Relaxed structures from a DFT study of Al in place of Hf at the 180° domain wall on (110) in polar orthorhombic (Pca21) Hf0.5Zr0.5O2

They can include metastable forms and reference structures, such as a clean host or a free molecule. Learned potentials proposed many of the starting structures, and made any amorphous part.

The defect with the wall at one place (AlHf35O144Zr36, charge -1), relaxed in r2SCAN+rVV10:
216
Lattice="10.1258 0 0 5.0629 7.2776 0 0.0004 -2.2373 32.5797" pbc="T T T"
O 2.183 2.01 0.046
O 7.247 2.01 0.046
Zr 7.635 3.937 0.721
Zr 12.698 3.937 0.721
Zr 2.387 0.148 0.835
Zr 7.45 0.148 0.836
O 4.548 2.893 1.031
O 9.611 2.893 1.03
O 6.276 5.626 1.019
O 11.339 5.626 1.019
O 8.818 5.66 1.118
O 13.881 5.66 1.119
O 3.723 0.574 2.462
O 8.786 0.574 2.462
O 6.962 3.27 2.525
O 12.025 3.27 2.525
O 1.182 0.601 2.637
O 6.245 0.601 2.637
Hf 5.008 6.088 2.749
Hf 10.07 6.088 2.749
Hf 5.034 2.307 2.902
Hf 10.097 2.308 2.902
O 4.409 4.248 3.404
O 9.471 4.248 3.404
O 6.903 5.749 3.756
O 11.965 5.749 3.756
Zr 2.493 0.446 4.335
Zr 7.557 0.446 4.335
Zr 7.571 3.958 4.454
Zr 12.634 3.959 4.455
O 3.777 2.113 4.63
O 8.84 2.113 4.63
O 6.295 2.23 4.713
O 11.357 2.231 4.713
O 14.474 6.65 4.666
O 9.411 6.65 4.666
O 3.781 4.298 6.124
O 8.844 4.298 6.123
O 1.809 -0.167 6.163
O 6.873 -0.168 6.163
O 6.295 4.421 6.201
O 11.359 4.421 6.202
Hf 5.044 2.581 6.388
Hf 10.107 2.581 6.388
Hf 5.028 6.085 6.515
Hf 10.091 6.085 6.513
O 4.39 0.771 7.031
O 9.453 0.771 7.031
O 6.938 2.271 7.378
O 12.002 2.272 7.379
Zr 7.567 4.222 7.943
Zr 12.63 4.222 7.946
Zr 2.477 0.45 8.094
Zr 7.541 0.45 8.095
O 8.795 5.933 8.192
O 13.858 5.933 8.194
O 4.463 3.223 8.303
O 9.526 3.222 8.303
O 6.243 5.954 8.383
O 11.306 5.954 8.383
O 1.218 0.873 9.716
O 6.283 0.873 9.717
O 3.77 0.921 9.819
O 8.832 0.92 9.821
O 7.095 3.585 9.794
O 12.157 3.585 9.797
Hf 9.981 6.394 10
Hf 15.045 6.395 10.004
Hf 5.125 2.595 10.13
Hf 10.186 2.595 10.131
O 4.759 4.519 10.742
O 9.816 4.518 10.74
O 7.933 6.111 10.877
O 12.999 6.11 10.879
Zr 2.479 0.757 11.581
Zr 7.542 0.754 11.582
Zr 7.734 4.249 11.689
Zr 12.799 4.248 11.694
O 0.51 -0.287 11.866
O 5.576 -0.292 11.859
O 3.842 2.449 11.86
O 8.903 2.448 11.858
O 6.363 2.487 11.943
O 11.424 2.482 11.947
O 6.403 4.676 13.29
O 11.47 4.664 13.292
O 3.175 0.098 13.358
O 8.246 0.082 13.357
O 8.946 4.7 13.483
O 14.01 4.697 13.489
Hf 5.134 2.908 13.604
Hf 10.187 2.906 13.606
Hf 5.103 -0.875 13.747
Hf 10.166 -0.876 13.753
O 5.754 1.061 14.208
O 10.805 1.065 14.233
O 3.263 2.561 14.609
O 8.31 2.56 14.595
Zr 7.651 4.543 15.203
Zr 12.713 4.533 15.212
Zr 2.572 0.787 15.315
Zr 7.635 0.774 15.304
O 11.43 6.187 15.438
O 1.313 -1.054 15.458
O 3.855 -0.91 15.546
O 5.825 3.445 15.5
O 10.879 3.446 15.499
O 8.918 -0.942 15.57
O 6.357 1.032 16.924
O 11.442 1.131 16.986
O 13.408 3.92 17.024
O 8.428 3.998 16.967
O 3.858 1.246 17.095
O 8.918 1.255 17.073
Hf 5.105 -0.645 17.237
Hf 10.192 -0.587 17.241
Hf 5.136 2.899 17.372
Hf 10.21 2.932 17.383
O 5.812 4.882 17.791
O 10.928 4.858 17.838
O 3.271 -0.914 18.277
O 8.389 -0.935 18.299
Zr 2.626 1.069 18.82
Zr 7.644 1.054 18.788
O 6.524 2.728 18.824
Zr 12.79 4.546 18.994
Zr 7.598 4.55 18.965
O 5.781 -0.017 19.136
O 11.503 2.742 19.097
O 10.885 -0.035 19.17
O 8.977 2.87 19.194
O 4.014 2.886 19.313
O 3.22 0.47 20.645
O 8.301 0.47 20.625
O 6.292 4.765 20.589
O 11.427 4.938 20.597
O 8.886 5.066 20.719
O 13.973 5.007 20.796
Hf 10.183 3.234 20.857
Hf 10.128 -0.577 20.971
Hf 5.064 -0.481 20.967
Al 4.903 3.234 21.067
O 5.721 1.532 21.381
O 10.815 1.403 21.473
O 3.245 2.901 21.933
O 8.355 2.908 21.908
Zr 7.555 4.84 22.384
Zr 12.659 4.897 22.446
Zr 7.537 1.172 22.505
Zr 2.52 1.125 22.555
O 1.23 -0.752 22.679
O 6.29 -0.686 22.672
O 3.778 -0.598 22.833
O 8.83 -0.575 22.83
O 5.703 3.752 22.759
O 10.839 3.79 22.799
O 6.305 1.436 24.236
O 11.367 1.429 24.238
O 8.26 4.276 24.245
O 13.346 4.292 24.271
O 3.788 1.57 24.366
O 8.846 1.574 24.355
Hf 5.042 -0.264 24.468
Hf 10.099 -0.264 24.461
Hf 5.05 3.248 24.591
Hf 10.102 3.244 24.599
O 5.728 5.203 25.097
O 10.793 5.206 25.097
O 3.214 -0.576 25.545
O 8.277 -0.577 25.546
Zr 2.516 1.38 26.071
Zr 7.582 1.381 26.061
Zr 7.579 4.901 26.168
Zr 12.646 4.9 26.183
O 6.298 3.058 26.332
O 11.357 3.06 26.328
O 5.741 0.297 26.426
O 10.799 0.298 26.423
O 3.777 3.173 26.463
O 8.844 3.179 26.453
O 3.799 -1.918 27.95
O 3.223 0.777 27.915
O 8.288 0.782 27.912
O 6.315 5.226 27.862
O 11.376 5.224 27.866
O 8.862 -1.917 27.951
Hf 5.047 3.518 28.105
Hf 10.107 3.519 28.107
Hf 5.064 -0.253 28.244
Hf 10.126 -0.252 28.242
O 5.713 1.718 28.774
O 10.779 1.719 28.771
O 8.231 3.213 29.133
O 13.294 3.213 29.135
Zr 7.591 5.162 29.671
Zr 12.655 5.16 29.674
Zr 2.559 1.39 29.821
Zr 7.621 1.39 29.819
O 1.298 -0.405 29.936
O 6.361 -0.406 29.936
O 5.642 4.16 30.043
O 10.704 4.159 30.044
O 3.849 -0.385 30.137
O 8.911 -0.385 30.136
O 3.823 1.812 31.465
O 8.886 1.812 31.463
O 8.076 4.519 31.538
O 13.139 4.519 31.539
O 6.334 1.856 31.564
O 11.396 1.857 31.564
Hf 5.185 0.054 31.73
Hf 10.247 0.054 31.729
Hf 4.987 3.536 31.855
Hf 10.048 3.536 31.856
O 0.292 -1.819 32.489
O 5.355 -1.819 32.489

The defect with the wall at one place (AlHf35O144Zr36, charge -1), relaxed in r2SCAN+rVV10:
216
Lattice="10.1258 0 0 5.0629 7.2776 0 0.0004 -2.2373 32.5797" pbc="T T T"
O 2.241 1.999 0.034
O 7.3 1.998 0.035
Zr 7.694 3.92 0.738
Zr 12.757 3.922 0.737
Zr 2.439 0.137 0.845
Zr 7.5 0.136 0.85
O 4.6 2.878 1.023
O 9.66 2.874 1.015
O 6.333 5.613 1.014
O 11.394 5.615 1.016
O 13.938 5.648 1.104
O 8.873 5.653 1.1
O 3.77 0.563 2.447
O 8.83 0.552 2.449
O 6.99 3.247 2.513
O 12.062 3.263 2.514
O 1.227 0.588 2.639
O 6.289 0.584 2.645
Hf 5.049 6.072 2.762
Hf 10.102 6.074 2.761
Hf 5.07 2.289 2.91
Hf 10.133 2.29 2.903
O 4.431 4.231 3.389
O 9.482 4.227 3.364
O 6.926 5.726 3.751
O 11.973 5.726 3.765
Zr 2.522 0.431 4.359
Zr 7.586 0.421 4.368
Zr 7.601 3.939 4.46
Zr 12.664 3.953 4.471
O 3.798 2.112 4.614
O 8.869 2.075 4.594
O 6.318 2.224 4.726
O 11.382 2.256 4.702
O 9.411 6.611 4.656
O 14.482 6.612 4.655
O 1.746 -0.114 6.124
O 8.879 4.198 6.08
O 3.794 4.297 6.142
O 6.892 -0.192 6.181
O 6.318 4.421 6.229
O 11.379 4.412 6.251
Hf 10.131 2.521 6.393
Hf 5.045 2.579 6.397
Hf 5.027 6.098 6.539
Hf 10.1 6.065 6.528
O 4.362 0.77 6.946
O 9.372 0.746 6.994
O 11.966 2.251 7.433
O 6.848 2.231 7.455
Zr 7.593 4.22 7.944
Zr 12.611 4.235 7.976
O 8.712 5.893 7.98
Zr 2.576 0.438 8.122
Zr 7.508 0.434 8.15
O 4.351 3.13 8.326
O 9.456 3.148 8.292
O 13.859 5.908 8.253
O 6.259 6.036 8.35
O 11.222 6.052 8.469
O 3.882 0.65 9.745
O 8.873 0.826 9.753
O 6.935 3.636 9.781
O 12.016 3.636 9.801
O 1.288 0.955 9.875
O 6.327 0.896 9.952
Hf 5.054 6.399 10.013
Hf 5.109 2.589 10.127
Hf 10.172 2.685 10.123
Al 10.332 6.4 10.223
O 9.515 4.697 10.537
O 4.421 4.569 10.628
O 6.881 6.073 11.065
O 11.991 6.067 11.089
Zr 2.619 0.728 11.541
Zr 7.64 0.785 11.602
Zr 7.699 4.338 11.661
Zr 12.716 4.291 11.711
O 3.881 2.413 11.835
O 8.947 2.48 11.828
O 4.47 -0.36 11.916
O 9.46 -0.322 11.955
O 6.407 2.591 11.986
O 11.459 2.568 11.99
O 1.914 0.164 13.401
O 6.954 0.18 13.428
O 3.869 4.594 13.394
O 8.931 4.602 13.393
O 6.39 4.74 13.511
O 11.448 4.735 13.523
Hf 5.138 2.901 13.618
Hf 10.194 2.902 13.625
Hf 5.123 -0.864 13.748
Hf 0.072 -0.868 13.756
O 4.445 1.091 14.254
O 9.507 1.094 14.254
O 6.959 2.589 14.703
O 12.022 2.589 14.702
Zr 7.655 4.547 15.218
Zr 12.72 4.546 15.228
Zr 2.594 0.789 15.325
Zr 7.653 0.788 15.34
O 3.876 -1.054 15.489
O 8.943 -1.052 15.485
O 1.329 -0.933 15.61
O 6.396 -0.939 15.62
O 4.438 3.463 15.58
O 9.495 3.463 15.583
O 3.859 1.114 17.019
O 8.923 1.111 17.023
O 6.374 1.248 17.108
O 11.437 1.248 17.106
O 6.949 3.948 17.069
O 12.014 3.943 17.072
Hf 5.126 -0.594 17.262
Hf 10.193 -0.593 17.264
Hf 5.11 2.914 17.399
Hf 10.173 2.912 17.4
O 4.457 4.884 17.928
O 9.523 4.883 17.931
O 1.943 -0.899 18.289
O 7.005 -0.899 18.292
Zr 2.582 1.05 18.828
Zr 7.645 1.048 18.831
Zr 7.615 4.555 18.976
Zr 12.678 4.556 18.978
O 3.813 2.761 19.093
O 8.875 2.76 19.093
O 4.531 0.048 19.2
O 9.595 0.047 19.201
O 6.325 2.78 19.293
O 11.388 2.78 19.294
O 6.351 4.978 20.62
O 11.413 4.978 20.622
O 2.097 0.408 20.695
O 7.16 0.407 20.696
O 8.903 5.022 20.721
O 13.966 5.022 20.721
Hf 4.989 3.22 20.886
Hf 10.052 3.22 20.886
Hf 5.187 -0.576 21.012
Hf 10.251 -0.576 21.012
O 4.819 1.347 21.646
O 9.881 1.347 21.646
O 7.989 2.938 21.783
O 13.053 2.939 21.783
Zr 7.601 4.865 22.457
Zr 12.664 4.865 22.458
Zr 2.723 1.076 22.571
Zr 7.786 1.076 22.573
O 3.897 -0.724 22.756
O 8.96 -0.724 22.756
O 5.625 3.821 22.767
O 10.687 3.821 22.767
O 1.355 -0.689 22.855
O 6.418 -0.689 22.855
O 6.451 1.502 24.199
O 11.514 1.502 24.198
O 8.274 4.198 24.261
O 13.337 4.198 24.262
O 3.928 1.529 24.374
O 8.991 1.529 24.374
Hf 5.166 -0.261 24.486
Hf 10.229 -0.261 24.486
Hf 5.139 3.236 24.638
Hf 10.202 3.236 24.639
O 5.765 5.176 25.141
O 10.828 5.176 25.141
O 3.271 -0.601 25.492
O 8.334 -0.601 25.493
Zr 2.617 1.375 26.071
Zr 7.679 1.375 26.072
Zr 7.665 4.887 26.191
Zr 12.728 4.887 26.192
O 5.825 0.3 26.403
O 10.888 0.301 26.403
O 6.396 3.042 26.366
O 11.459 3.042 26.367
O 3.879 3.159 26.449
O 8.942 3.159 26.449
O 3.301 0.761 27.899
O 8.364 0.761 27.9
O 6.392 5.226 27.86
O 11.456 5.226 27.861
O 8.941 5.349 27.937
O 14.004 5.349 27.939
Hf 5.129 3.509 28.125
Hf 10.193 3.509 28.124
Hf 10.208 -0.264 28.25
Hf 5.146 -0.264 28.251
O 5.784 1.699 28.768
O 10.847 1.699 28.768
O 8.298 3.199 29.115
O 13.361 3.2 29.116
Zr 7.669 5.151 29.68
Zr 12.732 5.15 29.682
Zr 2.633 1.378 29.831
Zr 7.695 1.378 29.831
O 1.379 -0.416 29.928
O 6.441 -0.416 29.93
O 5.711 4.15 30.04
O 10.774 4.151 30.04
O 3.931 -0.395 30.119
O 8.994 -0.395 30.12
O 3.893 1.801 31.453
O 8.954 1.801 31.453
O 8.142 4.513 31.53
O 13.205 4.513 31.534
O 6.405 1.848 31.557
O 11.467 1.849 31.555
Hf 5.254 0.045 31.74
Hf 10.319 0.045 31.736
Hf 5.05 3.523 31.867
Hf 10.112 3.524 31.866
O 0.358 -1.831 32.476
O 5.415 -1.831 32.478

The defect with the wall at one place (AlHf35O144Zr36, charge -1), relaxed in r2SCAN+rVV10:
216
Lattice="10.1258 0 0 5.0629 7.2776 0 0.0004 -2.2373 32.5797" pbc="T T T"
O 2.202 2.004 0.044
O 7.264 2.004 0.044
Zr 7.655 3.93 0.728
Zr 12.717 3.93 0.728
Zr 2.407 0.143 0.842
Zr 7.47 0.143 0.843
O 4.567 2.887 1.03
O 9.63 2.887 1.03
O 6.296 5.621 1.019
O 11.359 5.621 1.019
O 8.839 5.656 1.117
O 13.902 5.656 1.117
O 3.743 0.568 2.462
O 8.806 0.568 2.463
O 6.979 3.265 2.525
O 12.042 3.265 2.525
O 1.203 0.596 2.638
O 6.266 0.596 2.638
Hf 5.026 6.082 2.758
Hf 10.089 6.082 2.757
Hf 5.052 2.302 2.908
Hf 10.115 2.302 2.908
O 4.425 4.242 3.402
O 9.487 4.242 3.402
O 6.922 5.743 3.756
O 11.984 5.743 3.757
Zr 2.512 0.44 4.345
Zr 7.575 0.44 4.346
Zr 7.589 3.953 4.463
Zr 12.652 3.953 4.464
O 3.794 2.109 4.631
O 8.857 2.109 4.632
O 6.311 2.226 4.713
O 11.374 2.227 4.713
O 9.431 6.645 4.669
O 14.495 6.645 4.67
O 3.801 4.296 6.125
O 8.864 4.294 6.125
O 1.827 -0.171 6.167
O 6.892 -0.172 6.168
O 6.315 4.418 6.205
O 11.378 4.418 6.206
Hf 5.063 2.576 6.398
Hf 10.127 2.576 6.399
Hf 5.046 6.082 6.527
Hf 10.11 6.082 6.525
O 4.406 0.766 7.033
O 9.47 0.766 7.035
O 6.955 2.264 7.382
O 12.02 2.267 7.382
Zr 7.587 4.219 7.95
Zr 12.65 4.22 7.954
Zr 2.495 0.446 8.109
Zr 7.56 0.446 8.113
O 8.812 5.93 8.197
O 13.876 5.931 8.203
O 4.479 3.216 8.305
O 9.543 3.216 8.306
O 6.26 5.953 8.388
O 11.322 5.954 8.389
O 1.235 0.873 9.725
O 6.304 0.864 9.731
O 3.786 0.917 9.83
O 8.849 0.919 9.836
O 7.111 3.576 9.793
O 12.173 3.591 9.799
Hf 4.943 6.396 10.025
Hf 9.996 6.393 10.017
Hf 5.143 2.587 10.137
Hf 10.201 2.592 10.143
O 4.779 4.513 10.738
O 9.828 4.514 10.738
O 7.946 6.112 10.885
O 13.028 6.114 10.896
Zr 7.562 0.743 11.617
Zr 2.491 0.754 11.605
Zr 7.741 4.242 11.689
Zr 12.818 4.251 11.7
O 0.535 -0.295 11.887
O 5.604 -0.301 11.873
O 8.915 2.442 11.875
O 3.851 2.456 11.857
O 6.371 2.461 11.941
O 11.439 2.499 11.95
O 6.409 4.623 13.273
O 11.49 4.691 13.305
O 3.247 0.127 13.356
O 8.253 0.061 13.419
O 8.955 4.717 13.459
O 14.027 4.711 13.487
Hf 5.123 2.882 13.607
Hf 10.2 2.926 13.614
Hf 0.069 -0.879 13.798
Hf 5.131 -0.855 13.774
O 5.79 1.069 14.245
O 10.812 1.091 14.218
O 3.233 2.573 14.605
O 8.339 2.551 14.623
Zr 7.647 4.567 15.159
Zr 12.732 4.561 15.185
O 1.423 -1.046 15.319
Zr 2.541 0.767 15.338
Zr 7.713 0.766 15.357
O 6.427 -1.038 15.498
O 5.768 3.492 15.489
O 10.82 3.539 15.501
O 3.904 -0.943 15.57
O 9.034 -0.95 15.699
O 11.46 1.27 16.941
O 6.385 1.165 16.969
O 8.251 3.918 16.987
O 13.317 3.925 17.007
O 3.87 1.243 17.076
Hf 5.131 -0.56 17.224
O 8.954 1.158 17.155
Hf 10.145 2.905 17.34
Hf 5.063 2.989 17.328
Al 9.837 -0.674 17.454
O 5.652 4.979 17.78
O 10.787 4.87 17.86
O 3.255 -0.888 18.25
O 8.218 -0.914 18.302
Zr 2.495 1.059 18.721
Zr 7.598 1.113 18.802
Zr 7.538 4.646 18.866
Zr 12.624 4.565 18.939
O 10.724 -0.037 19.046
O 6.29 2.792 19.047
O 11.35 2.74 19.105
O 5.745 0.016 19.16
O 3.778 2.857 19.189
O 8.832 2.901 19.182
O 3.168 0.471 20.609
O 8.271 0.491 20.627
O 6.298 4.933 20.585
O 11.356 4.932 20.607
O 13.911 5.048 20.717
O 8.838 5.055 20.709
Hf 5.044 3.222 20.828
Hf 10.094 3.225 20.829
Hf 10.112 -0.535 20.924
Hf 5.027 -0.54 20.96
O 5.72 1.411 21.468
O 10.775 1.399 21.455
O 3.211 2.905 21.901
O 8.268 2.902 21.904
Zr 7.572 4.871 22.419
Zr 12.641 4.871 22.428
Zr 2.508 1.11 22.525
Zr 7.578 1.107 22.546
O 1.23 -0.734 22.683
O 6.292 -0.73 22.693
O 3.779 -0.604 22.821
O 8.844 -0.611 22.817
O 5.737 3.778 22.776
O 10.802 3.769 22.779
O 6.315 1.432 24.237
O 11.377 1.429 24.231
O 3.796 1.561 24.344
O 8.859 1.56 24.344
O 8.285 4.279 24.25
O 13.346 4.276 24.254
Hf 5.053 -0.273 24.467
Hf 10.119 -0.276 24.458
Hf 5.057 3.236 24.602
Hf 10.12 3.237 24.602
O 5.74 5.193 25.098
O 10.802 5.193 25.099
O 3.222 -0.585 25.535
O 8.284 -0.586 25.532
Zr 2.53 1.37 26.063
Zr 7.595 1.369 26.067
Zr 7.595 4.89 26.177
Zr 12.658 4.892 26.18
O 6.313 3.051 26.331
O 11.376 3.051 26.33
O 5.749 0.29 26.419
O 10.811 0.29 26.416
O 3.797 3.166 26.45
O 8.86 3.165 26.449
O 3.237 0.772 27.907
O 8.3 0.77 27.909
O 6.328 5.218 27.861
O 11.391 5.219 27.862
O 8.876 5.352 27.945
O 13.939 5.353 27.945
Hf 5.06 3.51 28.11
Hf 10.123 3.51 28.11
Hf 5.078 -0.261 28.246
Hf 10.143 -0.26 28.244
O 5.729 1.709 28.768
O 10.792 1.709 28.767
O 8.244 3.204 29.127
O 13.307 3.205 29.127
Zr 7.607 5.153 29.676
Zr 12.67 5.153 29.677
Zr 2.576 1.382 29.823
Zr 7.639 1.382 29.825
O 1.316 -0.412 29.933
O 6.379 -0.412 29.933
O 5.656 4.152 30.041
O 10.719 4.152 30.041
O 3.867 -0.391 30.132
O 8.93 -0.391 30.132
O 3.842 1.806 31.461
O 8.905 1.806 31.461
O 8.093 4.513 31.536
O 13.156 4.513 31.537
O 6.353 1.851 31.562
O 11.416 1.851 31.562
Hf 5.202 0.049 31.734
Hf 10.266 0.049 31.733
Hf 5.005 3.53 31.861
Hf 10.068 3.53 31.861
O 0.309 -1.825 32.486
O 5.372 -1.825 32.486

The defect with the wall at one place (AlHf35O144Zr36, charge -1), relaxed in r2SCAN+rVV10:
216
Lattice="10.1258 0 0 5.0629 7.2776 0 0.0004 -2.2373 32.5797" pbc="T T T"
O 2.203 2.004 0.047
O 7.266 2.004 0.048
Zr 7.655 3.929 0.731
Zr 12.717 3.929 0.73
Zr 2.404 0.141 0.841
Zr 7.467 0.141 0.841
O 4.569 2.887 1.031
O 9.632 2.887 1.031
O 6.294 5.619 1.022
O 11.357 5.619 1.021
O 8.836 5.656 1.117
O 13.899 5.656 1.117
O 3.737 0.572 2.46
O 8.8 0.571 2.461
O 6.973 3.268 2.531
O 12.036 3.268 2.531
O 1.196 0.6 2.644
O 6.259 0.6 2.644
Hf 5.017 6.086 2.759
Hf 10.08 6.087 2.758
Hf 5.045 2.308 2.91
Hf 10.108 2.308 2.91
O 4.409 4.246 3.406
O 9.472 4.246 3.406
O 6.901 5.742 3.766
O 11.964 5.742 3.766
Zr 2.501 0.447 4.348
Zr 7.565 0.447 4.347
Zr 7.576 3.963 4.473
Zr 12.639 3.963 4.472
O 3.78 2.117 4.634
O 8.843 2.117 4.634
O 6.295 2.247 4.727
O 11.358 2.247 4.728
O 9.412 6.643 4.667
O 14.475 6.642 4.668
O 3.779 4.301 6.143
O 8.842 4.301 6.143
O 1.804 -0.149 6.153
O 6.868 -0.148 6.153
O 6.296 4.421 6.253
O 11.359 4.421 6.251
Hf 5.033 2.585 6.403
Hf 10.095 2.586 6.404
Hf 5.028 6.095 6.532
Hf 10.09 6.096 6.529
O 4.353 0.767 7.007
O 9.416 0.768 7.007
O 6.878 2.27 7.434
O 11.94 2.27 7.435
Zr 7.558 4.232 7.998
Zr 12.622 4.232 7.996
Zr 2.494 0.471 8.118
Zr 7.56 0.472 8.115
O 8.833 5.913 8.242
O 13.895 5.913 8.244
O 4.346 3.152 8.328
O 9.41 3.153 8.329
O 11.346 6.032 8.349
O 6.283 6.032 8.354
O 3.77 0.804 9.77
O 8.84 0.806 9.77
O 6.857 3.64 9.817
O 11.918 3.642 9.815
O 1.228 0.944 9.863
O 6.292 0.944 9.857
Hf 10.102 6.376 10.046
Hf 5.039 6.375 10.059
Hf 5.02 2.6 10.174
Hf 10.082 2.605 10.178
O 4.372 4.569 10.672
O 9.429 4.576 10.672
O 6.928 6.072 11.029
O 11.992 6.073 11.023
Zr 2.487 0.739 11.622
Zr 7.568 0.738 11.611
O 3.713 2.454 11.835
O 8.774 2.465 11.84
Zr 12.588 4.25 11.756
Zr 7.519 4.254 11.763
O 9.521 -0.262 11.967
O 4.453 -0.248 11.953
O 6.226 2.489 12.044
O 11.289 2.481 12.041
O 6.26 4.694 13.392
O 11.32 4.696 13.353
O 2.004 0.081 13.469
O 7.093 0.116 13.455
O 8.798 4.749 13.462
O 13.874 4.737 13.466
Hf 4.89 2.922 13.656
Hf 9.948 2.951 13.663
Hf 5.099 -0.87 13.794
Hf 10.17 -0.87 13.848
O 4.722 1.049 14.382
O 9.785 1.062 14.365
O 2.833 2.651 14.498
O 7.921 2.666 14.55
Zr 7.486 4.609 15.246
Zr 12.587 4.565 15.225
Zr 7.778 0.78 15.348
Zr 2.632 0.794 15.364
O 3.816 -1.032 15.521
O 5.536 3.52 15.505
O 10.575 3.588 15.498
O 8.906 -1.066 15.566
O 6.355 -0.969 15.588
O 1.226 -0.899 15.745
O 6.447 1.213 16.938
O 11.598 1.49 16.895
O 8.166 3.85 16.997
O 13.284 3.881 17
O 9.059 1.104 17.101
O 3.92 1.192 17.12
Hf 5.132 -0.571 17.235
Al 9.983 -0.771 17.281
Hf 5.077 2.944 17.39
Hf 10.16 2.901 17.372
O 5.652 4.882 17.85
O 10.795 4.855 17.869
O 3.267 -0.929 18.248
O 8.324 -0.947 18.229
Zr 2.501 1.044 18.729
Zr 7.682 1.06 18.752
Zr 7.565 4.598 18.887
Zr 12.67 4.572 18.919
O 10.795 -0.053 18.974
O 5.821 -0.024 19.131
O 6.341 2.726 19.104
O 11.389 2.737 19.148
O 3.811 2.849 19.189
O 8.879 2.862 19.17
O 3.222 0.458 20.596
O 8.308 0.461 20.598
O 6.331 4.918 20.587
O 11.398 4.929 20.605
O 8.878 5.029 20.707
O 13.951 5.031 20.705
Hf 5.083 3.194 20.828
Hf 10.143 3.214 20.831
Hf 5.073 -0.56 20.949
Hf 10.154 -0.552 20.877
O 10.812 1.368 21.433
O 5.744 1.376 21.477
O 3.244 2.885 21.898
O 8.3 2.878 21.894
Zr 7.606 4.853 22.416
Zr 12.685 4.856 22.416
Zr 2.545 1.087 22.515
Zr 7.613 1.086 22.532
O 1.264 -0.752 22.662
O 6.329 -0.754 22.693
O 3.816 -0.625 22.811
O 8.885 -0.625 22.795
O 10.842 3.744 22.774
O 5.772 3.755 22.772
O 6.35 1.414 24.23
O 11.41 1.407 24.22
O 8.317 4.261 24.246
O 13.38 4.264 24.25
O 3.828 1.544 24.338
O 8.892 1.543 24.335
Hf 10.148 -0.292 24.442
Hf 5.086 -0.288 24.46
Hf 5.086 3.22 24.597
Hf 10.15 3.22 24.596
O 5.773 5.179 25.087
O 10.828 5.177 25.095
O 3.25 -0.601 25.529
O 8.312 -0.6 25.522
Zr 2.555 1.354 26.055
Zr 7.622 1.356 26.057
Zr 7.62 4.877 26.172
Zr 12.682 4.879 26.173
O 6.338 3.037 26.326
O 11.401 3.036 26.325
O 5.775 0.277 26.415
O 10.834 0.277 26.409
O 3.821 3.153 26.445
O 8.884 3.15 26.445
O 3.254 0.762 27.904
O 8.316 0.76 27.905
O 6.347 5.207 27.855
O 11.41 5.207 27.857
O 8.894 5.342 27.942
O 13.957 5.343 27.941
Hf 5.078 3.502 28.106
Hf 10.142 3.502 28.107
Hf 5.095 -0.269 28.24
Hf 10.159 -0.268 28.236
O 5.744 1.7 28.766
O 10.807 1.7 28.764
O 8.259 3.197 29.125
O 13.322 3.198 29.125
Zr 7.62 5.147 29.672
Zr 12.684 5.147 29.672
Zr 2.587 1.375 29.82
Zr 7.65 1.375 29.821
O 1.327 -0.42 29.931
O 6.39 -0.42 29.933
O 5.667 4.146 30.04
O 10.73 4.145 30.04
O 3.878 -0.396 30.13
O 8.942 -0.397 30.13
O 3.846 1.802 31.462
O 8.909 1.802 31.462
O 8.099 4.513 31.537
O 13.162 4.513 31.537
O 6.359 1.849 31.562
O 11.422 1.848 31.561
Hf 5.209 0.048 31.733
Hf 10.272 0.048 31.732
Hf 5.008 3.527 31.858
Hf 10.071 3.527 31.858
O 0.315 -1.827 32.484
O 5.378 -1.827 32.485
